Relaxed structures from a DFT study of these cases:
- pinacolborane adsorbed on amorphous Si3N4 with 4.3 NH2 and 4.3 NH per nm²
- the reaction N-H* + HBpin → N-B(pin)* + H2 (HBpin = pinacolborane) on amorphous Si3N4 with 4.3 NH2 and 4.3 NH per nm²

They can include metastable forms and reference structures, such as a clean host or a free molecule. Learned potentials proposed many of the starting structures, and made any amorphous part.

A slab (BC6H39N46O2Si31), relaxed in r2SCAN+rVV10 with the first 39 atoms held:
125
Lattice="10.7284 0 0 0.5929 10.8538 0 0 0 30" pbc="T T F"
H 2.188 4.547 6
H 5.754 2.33 6.18
H 10.494 4.26 6.169
H 3.997 7.335 6.398
H 6.981 8.052 6.418
H 3.483 2.948 6.589
H 6.258 10.457 6.727
H 5.228 4.858 6.786
Si 1.007 4.578 6.898
H 1.956 8.568 7.009
H 10.335 1.802 7.178
N 3.734 6.919 7.282
Si 5.192 1.868 7.478
N 3.711 2.662 7.536
N 8.811 6.255 7.483
H 2.967 10.382 7.474
N 5.474 0.144 7.553
H 8.732 0.884 7.606
H 11.187 8.916 7.608
N 0.959 6.191 7.706
Si 7.428 7.49 7.714
N 8.138 0.096 7.828
Si 4.791 5.75 7.882
Si 2.231 7.385 7.867
N 10.335 8.554 8.019
N 1.193 3.546 8.275
Si 10.277 6.88 8.401
N 3.258 10.443 8.433
Si 10.619 2.415 8.501
N 6.178 6.616 8.522
Si 6.696 0.455 8.708
N 6.376 2.136 8.839
Si 2.89 3.427 8.774
Si 9.291 9.658 8.783
Si 8.696 4.95 8.914
N 7.897 8.588 8.904
N 9.094 3.269 8.985
N 3.942 4.813 9.137
N 2.371 7.853 9.543
Si 2.263 0.795 9.617
N 0.541 1.14 9.563
Si 3.486 9.26 9.629
Si 7.496 3.028 9.841
N 9.798 5.963 9.783
N 7.276 4.742 9.897
N 3.074 2.265 10.002
N 4.981 8.623 9.998
Si 6.639 8.918 10.041
Si 6.424 6.201 10.217
N 7.104 10.531 10.344
N 9.649 10.525 10.313
Si 3.921 5.095 10.821
N 3.429 10.558 10.805
Si 10.529 0.271 10.902
Si 1.966 7.066 11.104
N 7.035 7.591 11.104
N 2.298 5.339 11.277
N 5.013 6.283 11.25
Si 10.031 5.749 11.44
N 7.784 2.458 11.461
Si 8.43 10.34 11.508
Si 3.654 2.453 11.625
N 4.644 3.792 11.596
Si 4.703 7.945 11.616
N 0.967 9.686 11.615
N 11.107 7.056 11.745
N 10.514 4.115 11.812
N 3.036 7.992 12.143
N 4.736 1.268 12.236
N 10.489 1.361 12.273
Si 9.426 2.769 12.282
Si 4.374 10.706 12.264
Si 1.436 4.252 12.376
Si 10.645 8.575 12.422
N 8.969 8.866 12.366
Si 6.442 1.767 12.548
H 5.076 4.046 12.476
N 8.742 6.036 12.529
Si 7.927 7.519 12.544
N 2.229 2.719 12.594
N 5.257 9.278 12.59
Si 2.145 9.367 12.844
N 7.383 0.385 12.895
Si 1.275 1.411 13.242
H 8.564 5.309 13.215
N 2.942 10.835 13.313
H 5.795 9.136 13.439
H 7.871 10.677 13.728
N 6.186 2.799 13.887
N 9.001 3.213 13.909
N 1.331 4.995 13.944
N 0.869 8.791 13.879
H 0.605 5.698 14.005
N 7.057 7.675 14.04
H 6.861 3.486 14.184
H 5.267 2.889 14.293
H 6.396 6.942 14.266
H 8.535 2.464 14.413
H 9.865 3.388 14.421
H 1.005 8.084 14.589
N 0.801 1.843 14.843
H 7.661 7.813 14.841
B 2.156 4.988 15.078
H 0.228 1.145 15.302
O 3.242 4.151 15.302
H 5.634 5.122 15.259
H 1.603 2.045 15.43
H 4.508 6.485 15.417
C 4.981 5.657 15.951
O 1.937 5.86 16.136
C 3.927 4.684 16.467
H 5.38 3.108 16.634
H 5.592 6.061 16.76
C 4.573 3.543 17.226
C 2.774 5.413 17.226
H 3.852 2.757 17.447
H 3.659 7.38 17.407
H 1.628 3.592 17.498
C 3.206 6.618 18.038
C 1.939 4.464 18.077
H 4.999 3.902 18.165
H 1.041 4.989 18.407
H 2.337 7.057 18.529
H 3.921 6.326 18.811
H 2.486 4.124 18.958
